Relaxed structures from a DFT study of Al substituting for Ni at the (011) twin boundary in MnP-type NiSi

They can include metastable forms and reference structures, such as a clean host or a free molecule. Learned potentials proposed many of the starting structures, and made any amorphous part.

A slab (AlNi79Si80), relaxed in r2SCAN with the first 24 atoms held:
160
Lattice="5.111 6.4961 0 -5.111 6.4961 0 0 0 40.47" pbc="T T F"
Si -0.293 2.347 19.711
Si 0.298 5.595 19.711
Si -0.293 8.843 19.711
Si 0.298 12.091 19.711
Si -2.95 4.055 20.719
Si 2.161 4.055 20.719
Si -2.156 7.303 20.719
Si 2.955 7.303 20.719
Ni 1.278 2.13 21.662
Ni -1.276 2.772 21.68
Ni -1.273 5.379 21.662
Ni 3.838 5.378 21.662
Ni -3.829 6.02 21.68
Ni 1.282 6.02 21.68
Ni 1.278 8.627 21.662
Ni -1.276 9.268 21.68
Si -0.399 0.802 22.62
Si 0.404 4.05 22.62
Si -0.399 7.298 22.62
Si 0.404 10.546 22.62
Si -2.842 5.568 23.636
Si 2.269 5.568 23.636
Si -2.263 8.816 23.636
Si 2.848 8.816 23.636
Si -2.957 5.706 6.501
Si 2.154 5.707 6.501
Si -2.151 8.955 6.502
Si 2.961 8.955 6.502
Ni 1.283 3.76 7.285
Ni -1.279 7.008 7.284
Ni 3.832 7.008 7.284
Ni 1.283 10.256 7.285
Ni -1.343 4.397 7.513
Ni -3.764 7.645 7.512
Ni 1.347 7.645 7.512
Ni -1.343 10.893 7.512
Si -0.347 2.459 8.21
Si 0.352 5.708 8.21
Si -0.347 8.956 8.21
Si 0.351 12.204 8.21
Si -2.886 4.222 9.26
Si 2.226 4.222 9.26
Si -2.221 7.47 9.26
Si 2.89 7.47 9.259
Ni 1.233 2.288 10.026
Ni -1.229 5.536 10.026
Ni 3.882 5.536 10.026
Ni 1.233 8.784 10.026
Ni -1.305 2.863 10.344
Ni -3.802 6.111 10.344
Ni 1.31 6.111 10.344
Ni -1.305 9.359 10.344
Si -0.355 0.926 11.128
Si 0.36 4.174 11.128
Si -0.355 7.422 11.129
Si 0.36 10.67 11.128
Si -2.197 5.815 12.092
Si 2.914 5.815 12.092
Si -2.909 9.063 12.092
Si 2.202 9.063 12.092
Ni -1.236 3.871 12.881
Ni -3.87 7.12 12.881
Ni 1.241 7.12 12.881
Ni -1.237 10.368 12.881
Ni 1.318 4.456 13.208
Ni -1.314 7.704 13.208
Ni 3.797 7.704 13.208
Ni 1.318 10.952 13.208
Si 0.365 2.511 13.998
Si -0.36 5.759 13.998
Si 0.365 9.008 13.998
Si -0.361 12.256 13.998
Si -2.194 4.119 14.961
Si 2.917 4.119 14.962
Si -2.912 7.367 14.962
Si 2.199 7.367 14.961
Ni -1.236 2.174 15.737
Ni -3.87 5.421 15.736
Ni 1.241 5.421 15.737
Ni -1.236 8.67 15.737
Ni 1.317 2.753 16.086
Ni -1.312 6.002 16.085
Ni 3.799 6.002 16.085
Ni 1.317 9.249 16.085
Si 0.368 0.806 16.876
Si -0.364 4.054 16.876
Si 0.368 7.303 16.876
Si -0.364 10.551 16.876
Si -2.904 5.649 17.824
Si 2.207 5.649 17.825
Si -2.202 8.897 17.825
Si 2.909 8.897 17.825
Ni 1.242 3.718 18.602
Ni -1.238 6.965 18.601
Ni 3.873 6.965 18.602
Ni 1.242 10.213 18.602
Ni -1.334 4.271 18.978
Ni -3.772 7.519 18.977
Ni 1.339 7.519 18.978
Ni -1.334 10.767 18.978
Ni 1.221 7.482 24.349
Ni -1.216 4.237 24.354
Ni -3.89 7.486 24.358
Ni -1.215 10.735 24.359
Ni 1.32 3.693 24.746
Ni -1.316 6.941 24.747
Ni 3.8 6.942 24.743
Ni 1.319 10.188 24.741
Si -0.336 2.372 25.515
Si 0.339 5.617 25.512
Si -0.333 8.864 25.507
Si 0.344 12.113 25.515
Si -2.193 4.008 26.461
Si 2.937 4.003 26.469
Si 2.189 7.248 26.458
Si -2.929 7.257 26.468
Ni 1.245 2.707 27.275
Ni -1.248 5.954 27.272
Ni 3.877 5.954 27.27
Ni 1.244 9.198 27.267
Ni -1.323 2.114 27.582
Ni -3.797 5.37 27.596
Ni 1.318 5.357 27.582
Ni -1.307 8.605 27.579
Si -0.378 4.059 28.348
Si 0.356 0.815 28.389
Si 0.378 7.308 28.356
Si -0.337 10.551 28.392
Si 2.922 5.647 29.333
Si -2.889 8.884 29.333
Si -2.218 5.638 29.352
Si 2.174 8.921 29.363
Ni 1.245 4.324 30.036
Ni -1.225 7.58 30.077
Ni 3.846 7.584 30.102
Ni 1.233 10.848 30.21
Ni -1.33 3.745 30.425
Ni -3.787 7.018 30.446
Ni 1.326 7.014 30.431
Ni -1.313 10.284 30.452
Si 0.299 2.435 31.213
Si -0.33 5.677 31.155
Si 0.299 8.938 31.265
Si -0.373 12.227 31.333
Si 2.171 3.894 32.105
Si -2.126 7.223 32.223
Si -2.823 3.857 32.306
Si 2.874 7.214 32.266
Ni -3.772 5.825 32.819
Ni 1.191 5.888 32.89
Ni -1.152 2.566 33.073
Ni -1.215 5.23 33.148
Ni -1.238 9.204 33.054
Ni 1.295 1.96 33.157
Ni 1.237 8.512 33.246
Si 4.743 6.874 33.786
Si 0.382 10.571 33.932
Si 0.528 3.974 34.049
Si -0.416 7.163 34.013
Al 3.011 4.97 34.227
